Relaxed crystal structures

Cu2GeTe3 (Imm2), relaxed in LDA:
{"group": "Imm2", "cell": {"a": 4.222, "b": 12.429, "c": 5.802}, "sites": [["Cu", "4d", 0, 0.3323, 0], ["Ge", "2a", 0, 0, 0.0224], ["Te", "2b", 0, 0.5, 0.2397], ["Te", "4d", 0, 0.1744, 0.2693]]}

RbCeTe2 (R-3m), relaxed in r2SCAN:
{"group": "R-3m", "cell": {"a": 4.708, "c": 25.45}, "sites": [["Rb", "3a", 0, 0, 0], ["Ce", "3b", 0, 0, 0.5], ["Te", "6c", 0, 0, 0.2353]]}
